Relaxed structures: amorphous Hf88Nb12 oxide

A learned potential made each cell by melting and quenching, and DFT then relaxed it at 0 K.

A cell of the glass, with its volume free (Hf29Nb4O68), relaxed in r2SCAN+rVV10:
101
Lattice="10.6282 0 0 0 10.6282 0 0 0 10.6282" pbc="T T T"
O 9.256 2.345 0.016
Hf 10.407 0.697 0.245
O 3.445 5.086 0.166
O 3.906 2.558 0.266
O 1.297 9.819 0.539
Hf 3.614 7.055 0.645
O 1.602 7.233 0.566
O 6.3 4.894 0.712
O 1.486 1.76 0.81
Hf 7.929 3.656 1.009
Hf 2.302 3.607 1.092
Nb 5.449 1.531 1.164
Hf 10.484 5.709 1.226
O 6.435 7.852 1.229
Hf 8.526 8.234 1.298
O 6.316 10.464 1.45
O 9.106 10.254 1.466
O 3.675 0.45 1.683
O 9.603 4.022 2.142
O 8.463 6.297 2.089
O 3.257 8.383 2.224
Nb 1.417 8.781 2.228
O 7.286 2.085 2.316
O 10.44 7.835 2.287
O 1.475 5.096 2.353
O 4.336 6.249 2.402
Hf 6.314 6.188 2.383
O 4.758 2.409 2.755
Hf 7.821 0.176 3.014
O 1.198 10.551 2.99
O 2.278 2.95 3.213
O 7.03 4.402 3.216
O 7.869 8.814 3.264
Hf 3.032 1.015 3.607
Hf 9.004 4.474 4.019
Hf 3.812 7.665 4.11
Hf 6.082 2.79 4.223
O 5.87 7.165 4.211
O 1.695 8.425 4.233
O 4.098 9.868 4.226
O 9.417 0.511 4.303
Nb 1.535 4.375 4.352
O 10.546 5.724 4.36
O 6.577 0.869 4.481
O 10.545 3.24 4.638
O 2.792 5.975 4.645
Hf 0.344 9.859 4.839
Hf 7.554 7.903 5.104
O 4.278 1.796 5.157
O 9.663 8.295 5.218
O 1.597 0.827 5.305
O 8.049 3.092 5.35
O 8.127 5.798 5.431
O 2.645 3.81 5.834
O 5.662 4.017 5.809
Hf 5.177 10.531 5.803
O 6.818 9.437 5.918
Hf 9.484 1.755 5.968
Hf 9.975 6.568 6.284
O 3.896 7.7 6.263
O 0.979 5.599 6.687
Hf 2.845 5.987 6.771
O 3.397 10.343 6.829
O 10.426 10.405 6.785
Hf 4.184 2.963 7
Hf 7.294 4.404 7.042
O 8.163 0.751 7.235
O 5.604 1.317 7.244
O 0.174 2.603 7.152
O 8.096 7.643 7.185
Hf 1.583 0.883 7.416
O 9.274 5.107 7.663
O 3.857 4.804 7.966
Hf 8.67 9.531 8.018
O 10.243 7.684 8.092
Hf 3.682 8.802 8.058
O 8.223 2.95 8.199
O 5.591 9.183 8.211
O 3.016 1.959 8.311
O 5.795 3.39 8.345
O 2.309 7.298 8.408
O 6.803 5.677 8.495
Nb 6.852 1.567 8.632
O 2 9.972 8.783
Hf 8.575 6.552 9.026
Hf 10.157 3.36 9.055
O 0.505 1.505 9.169
O 9.999 9.816 9.502
O 7.458 10.608 9.455
Hf 5.138 4.945 9.617
Hf 0.879 8.333 9.553
O 4.963 6.951 9.772
O 7.784 8.27 9.814
O 5.039 0.577 9.96
Hf 5.915 9.213 10.198
O 8.945 4.888 10.284
O 3.79 9.049 10.296
Hf 2.967 0.598 10.401
O 6.677 2.41 10.506
O 0.787 4.323 10.476
O 9.866 7.237 10.565

A cell of the glass, with its volume free (Hf29Nb4O68), relaxed in r2SCAN+rVV10:
101
Lattice="10.6758 0 0 0 10.6758 0 0 0 10.6758" pbc="T T T"
Hf 3.389 0.826 0.093
O 8.67 6.69 0.071
Hf 0.614 9.869 0.066
O 5.894 6.982 0.301
O 3.556 4.375 0.591
O 5.054 1.771 0.791
Hf 1.533 4.253 0.793
O 9.309 9.062 0.78
O 10.163 0.791 0.88
O 3.978 9.587 0.931
O 5.943 4.342 1.142
Hf 10.535 7.082 1.147
O 6.71 9.71 1.346
Hf 7.328 5.961 1.409
O 1.908 0.174 1.458
O 2.453 2.438 1.534
O 1.261 8.486 1.505
O 7.734 1.904 1.66
Nb 8.321 10.606 1.735
Hf 4.407 3.191 2.103
O 0.18 3.481 2.236
O 1.237 5.845 2.237
Hf 0.767 1.555 2.586
O 8.15 4.388 2.569
O 9.321 6.54 2.667
Hf 2.63 9.423 2.838
O 6.792 7.175 2.884
O 4.081 7.869 2.95
Hf 5.809 9.084 3.07
O 3.59 4.632 3.245
O 8.643 9.341 3.21
O 9.326 1.126 3.287
Nb 7.99 2.72 3.424
O 6.076 2.91 3.447
O 6.783 0.336 3.6
Hf 10.503 4.995 3.667
O 3.745 2.123 3.811
O 4.309 10.296 3.801
Hf 3.043 6.428 3.882
O 1.298 10.639 3.891
O 1.763 7.995 4.241
Hf 8.301 7.417 4.341
O 1.251 2.427 4.538
Hf 5.372 1.371 4.733
O 9.379 3.595 4.685
O 1.53 5.161 4.735
Hf 2.893 3.608 4.941
O 6.777 8.849 4.875
Hf 8.326 10.491 5.011
O 9.889 6.353 5.098
O 7.561 1.946 5.3
O 4.074 5.93 5.493
O 9.446 8.78 5.506
Hf 1.126 0.746 5.775
O 9.827 0.895 5.803
O 4.88 3.347 5.831
O 6.995 6.553 5.762
Hf 0.524 7.816 5.823
O 2.966 1.094 6.616
Hf 9.16 2.738 6.551
Hf 5.604 5.28 6.624
O 1.458 9.561 6.582
O 4.684 9.058 6.681
O 5.525 0.999 6.779
O 2.499 3.555 6.922
Hf 6.427 8.246 6.907
O 7.591 9.985 6.942
O 7.646 4.336 7.233
O 1.19 6.782 7.315
Hf 3.23 9.958 7.639
O 0.274 1.867 7.672
Hf 4.377 2.477 7.667
O 10.14 4.187 7.908
O 8.299 1.662 7.969
O 5.549 6.755 8.04
O 8.672 6.912 8.175
O 4.71 4.41 8.258
Hf 6.705 0.393 8.431
Nb 1.448 3.269 8.466
Nb 8.561 5.056 8.709
O 3.09 8.354 8.778
O 5.901 2.243 9.01
O 6.755 8.963 9.078
O 3.009 2.256 9.191
O 2.141 4.826 9.229
Hf 1.764 6.829 9.162
O 9.817 10.181 9.166
O 4.628 10.532 9.19
Hf 9.661 1.551 9.523
Hf 8.742 8.449 9.521
O 1.977 10.596 9.496
O 6.936 4.858 9.755
O 0.246 8.024 9.83
O 8.758 3.348 10.027
Hf 4.865 5.354 10.076
Hf 4.74 8.472 10.125
O 7.768 0.777 10.245
O 0.629 2.785 10.174
O 3.504 6.796 10.393
O 0.376 5.668 10.524
Hf 6.89 2.78 10.659

A cell of the glass, with its volume free (Hf29Nb4O68), relaxed in r2SCAN+rVV10:
101
Lattice="10.7102 0 0 0 10.7102 0 0 0 10.7102" pbc="T T T"
O 2.186 0.911 0.01
O 4.73 3.812 0.004
O 5.88 6.46 0.015
O 9.986 4.619 0.201
O 8.553 7.607 0.275
O 3.064 6.318 0.401
O 3.377 9.017 0.428
O 6.007 9.197 0.495
Hf 2.957 4.206 0.857
Hf 3.831 0.351 1.081
Hf 6.215 4.726 1.107
Hf 4.675 7.625 1.075
Hf 9.506 6.247 1.257
Hf 0.581 0.408 1.377
O 0.628 7.081 1.449
O 7.213 2.904 1.47
Hf 7.872 9.072 1.484
O 3.618 2.47 1.946
O 7.736 5.438 2.246
O 9.709 10.18 2.205
O 4.742 5.694 2.333
O 0.952 2.085 2.395
O 1.766 4.705 2.4
O 2.217 10.296 2.386
O 9.5 3.16 2.591
O 4.953 0.404 2.784
O 8.811 7.725 2.811
O 5.513 8.152 2.885
O 10.129 5.51 3.316
Hf 1.233 6.52 3.344
O 2.974 7.582 3.298
Nb 7.812 2.971 3.366
O 7.5 9.769 3.44
Nb 0.594 3.493 3.516
Hf 4.214 2.09 3.87
O 5.826 3.42 3.862
O 0.469 8.256 3.971
Hf 8.364 6.27 4.139
Nb 4.642 6.7 4.073
Hf 9.53 9.45 4.107
Hf 2.149 9.486 4.236
Hf 5.696 9.841 4.3
O 8.07 1.503 4.359
O 2.317 2.882 4.443
O 0.589 0.004 4.572
O 6.382 6.209 4.697
O 8.154 4.311 4.808
O 3.53 0.091 4.915
O 1.371 5.263 4.925
O 5.693 1.011 5.243
O 10.528 2.999 5.214
O 4.521 8.291 5.291
O 4.034 5.454 5.369
O 8.973 7.701 5.413
Hf 5.94 4.39 5.944
O 9.274 10.335 5.935
O 4.237 2.963 5.957
O 6.78 9.598 6.014
O 2.013 8.205 6.071
Hf 0.2 1.134 6.238
Hf 2.455 4.188 6.204
Hf 7.51 0.909 6.408
O 7.071 2.953 6.72
Hf 4.184 0.993 6.778
Hf 8.995 3.893 6.772
O 2.167 0.972 6.922
O 9.201 1.891 6.947
O 7.479 5.478 7.058
Hf 8.21 8.621 7.065
O 10.201 5.548 7.202
Nb 3.668 8.24 7.253
Hf 0.73 7.187 7.402
O 1.097 3.208 7.551
O 2.052 5.603 7.617
O 4.335 9.838 7.8
O 5.946 1.015 7.873
O 5.287 4.447 7.938
O 4.74 6.96 7.935
O 10.052 8.593 8.027
O 8.098 10.397 8.158
O 0.276 0.603 8.282
O 3.761 2.181 8.48
O 7.091 7.948 8.526
O 2.248 8.185 8.576
Hf 6.413 6.056 8.729
O 9.383 3.606 8.767
Hf 1.863 1.79 8.906
Hf 0.377 4.682 9
Hf 5.654 2.792 9.144
Hf 9.824 10.196 9.371
O 0.467 6.635 9.464
Hf 6.541 10.508 9.577
O 7.379 1.804 9.688
O 7.138 4.403 9.976
O 1.782 3.601 10.091
O 5.098 0.967 10.393
Hf 8.768 2.909 10.619
Hf 1.717 7.837 10.567
O 10.127 1.397 10.66
O 0.48 9.482 10.667
O 8.232 10.314 10.681

A cell of the glass, with its volume free (Hf29Nb4O68), relaxed in r2SCAN+rVV10:
101
Lattice="10.6643 0 0 0 10.6643 0 0 0 10.6643" pbc="T T T"
O 1.708 2.991 0.254
Hf 1.624 6.248 0.286
O 6.82 0.184 0.433
Hf 7.027 6.322 0.381
Hf 10.292 3.433 0.749
O 1.249 10.504 0.679
O 3.134 7.65 0.753
Hf 9.762 8.005 0.788
O 9.759 1.3 0.971
O 4.075 1.809 0.98
O 6.351 4.832 1.616
O 2.525 5.006 1.57
Hf 2.961 9.601 1.553
Hf 5.902 2.846 1.663
O 0.364 6.842 1.675
O 5.73 7.329 1.798
O 8.31 7.137 1.916
Hf 7.959 0.332 2.026
Hf 2.62 2.842 2.006
Hf 4.425 5.704 1.959
O 9.597 9.65 1.976
O 7.798 2.398 2.234
O 9.637 4.542 2.307
Hf 0.46 0.313 2.638
O 0.593 2.431 2.56
O 4.366 3.745 2.602
O 2.596 0.74 2.785
O 1.573 8.946 2.889
O 5.624 1.317 3.113
O 4.361 9.523 3.08
O 7.276 9.683 3.353
Hf 9.087 6.363 3.602
Hf 5.91 8.15 3.583
O 9.286 0.837 3.668
Hf 9.189 2.972 3.743
O 4.275 6.621 3.695
Nb 4.282 0.602 4.11
O 0.352 6.252 4.415
O 2.7 4.528 4.5
O 8.587 4.743 4.59
O 7.33 7.064 4.581
O 9.718 8.299 4.551
Hf 1.206 8.251 4.737
O 0.494 10.381 4.678
O 3.395 2.07 4.89
O 0.157 3.217 4.999
Nb 8.925 9.999 4.997
O 5.704 4.517 5.072
O 7.909 2.365 5.167
Nb 1.119 4.721 5.321
Hf 4.255 5.71 5.541
O 2.735 9.85 5.542
O 5.102 8.06 5.598
O 5.088 0.424 5.833
O 2.359 6.74 5.894
O 7.447 9.431 5.856
Hf 7.345 4.012 6.057
Hf 1.182 0.192 6.598
Hf 6.894 7.533 6.68
O 9.756 10.379 6.7
Hf 4.024 2.207 6.816
O 0.954 8.629 6.78
Hf 4.229 9.444 6.9
O 3.676 4.246 6.982
O 7.963 5.873 6.965
O 1.893 2.052 7.146
O 1.056 4.742 7.255
O 5.279 6.21 7.385
O 5.975 3.181 7.543
O 8.659 3.512 7.658
O 10.303 6.692 7.737
Hf 1.704 6.756 7.822
O 3.697 0.441 8.012
O 8.181 8.432 8.005
O 5.733 8.902 8.14
O 3.276 8.12 8.237
Hf 10.128 8.652 8.198
O 6.24 0.812 8.641
O 0.818 10.361 8.575
Hf 4.969 4.694 8.709
Hf 9.031 5.267 8.676
Hf 1.751 3.494 8.782
Hf 7.519 2.511 8.978
O 3.7 2.833 8.988
O 8.705 0.851 9.083
O 0.173 2.245 9.225
O 2.694 5.481 9.167
O 6.969 5.131 9.272
Hf 7.298 9.862 9.289
O 0.796 7.717 9.694
Hf 4.617 1.136 9.817
Hf 4.579 8.013 9.819
Nb 10.493 0.594 9.949
O 0.282 4.861 9.954
O 9.388 9.457 10.003
O 8.863 6.675 10.165
O 5.921 2.841 10.274
O 8.68 3.588 10.277
O 6.581 8.184 10.284
O 4.899 6.02 10.394
O 4.165 9.885 10.535
